Relaxed surfaces of AuLa5Te4 (I4/mmm)

Miller indices refer to the conventional cell with roughly a = 4.5 Å, c = 32.1 Å. A slab's termination, or an adsorbate's site, needn't be the most stable one. Unless it was free, the lattice is the bulk crystal's, which may come from another functional.

A (001) slab (1 Au, 5 La and 4 Te atoms), relaxed in r2SCAN+rVV10:
10
Lattice="4.5383 0 0 0 4.5383 0 0 0 28.5273" pbc="T T F"
Te 2.269 2.269 7.664
La 0 0 8.031
La 2.269 2.269 11.015
Te 0 0 11.123
La 0 0 14.264
Au 2.269 2.269 14.264
Te 0 0 17.405
La 2.269 2.269 17.513
La 0 0 20.496
Te 2.269 2.269 20.863

A (001) slab with O added as an adsorbate (2 Au, 10 La, 1 O and 8 Te atoms), relaxed in r2SCAN+rVV10 with the first 12 atoms held:
21
Lattice="4.5383 4.5383 0 -4.5383 4.5383 0 0 0 28.5273" pbc="T T F"
Te -2.269 2.269 6.414
Te 2.269 2.269 6.414
La 0 0 6.781
La 0 4.538 6.781
La -2.269 2.269 9.765
La 2.269 2.269 9.765
Te 0 0 9.873
Te 0 4.538 9.873
La 0 0 13.014
Au -2.269 2.269 13.014
Au 2.269 2.269 13.014
La 0 4.538 13.014
La -2.212 6.807 16.065
La 2.212 6.807 16.065
Te 0 0.073 16.313
Te 0 4.466 16.313
Te -1.861 6.807 19.222
Te 1.861 6.807 19.222
La 0 0.459 19.684
La 0 4.079 19.684
O 0 2.269 20.832

A (001) slab with S added as an adsorbate (2 Au, 10 La, 1 S and 8 Te atoms), relaxed in r2SCAN+rVV10 with the first 12 atoms held:
21
Lattice="4.5383 4.5383 0 -4.5383 4.5383 0 0 0 28.5273" pbc="T T F"
Te -2.269 2.269 6.414
Te 2.269 2.269 6.414
La 0 0 6.781
La 0 4.538 6.781
La -2.269 2.269 9.765
La 2.269 2.269 9.765
Te 0 0 9.873
Te 0 4.538 9.873
La 0 0 13.014
Au -2.269 2.269 13.014
Au 2.269 2.269 13.014
La 0 4.538 13.014
La 2.269 2.312 16.047
La 2.269 6.765 16.047
Te -4.48 4.538 16.34
Te -0.058 4.538 16.34
Te 2.269 2.581 19.215
Te 2.269 6.496 19.215
La -4.214 4.538 19.726
La -0.324 4.538 19.726
S -2.269 4.538 21.565

A (001) slab (2 Au, 10 La and 8 Te atoms), relaxed in r2SCAN+rVV10 with the first 12 atoms held:
20
Lattice="4.5383 4.5383 0 -4.5383 4.5383 0 0 0 28.5273" pbc="T T F"
Te -2.269 2.269 6.414
Te 2.269 2.269 6.414
La 0 0 6.781
La 0 4.538 6.781
La -2.269 2.269 9.765
La 2.269 2.269 9.765
Te 0 0 9.873
Te 0 4.538 9.873
La 0 0 13.014
Au -2.269 2.269 13.014
Au 2.269 2.269 13.014
La 0 4.538 13.014
Te 0.002 4.538 16.147
Te 4.536 4.538 16.147
La -2.269 2.271 16.265
La -2.269 6.805 16.265
La -4.537 4.538 19.228
La -0.002 4.538 19.228
Te 2.269 2.27 19.608
Te 2.269 6.806 19.608
